Relaxed crystal structures

LaBi (P4/mmm), no spin, relaxed in r2SCAN:
{"group": "P4/mmm", "cell": {"a": 4.293, "c": 3.515}, "sites": [["La", "1a", 0, 0, 0], ["Bi", "1d", 0.5, 0.5, 0.5]]}
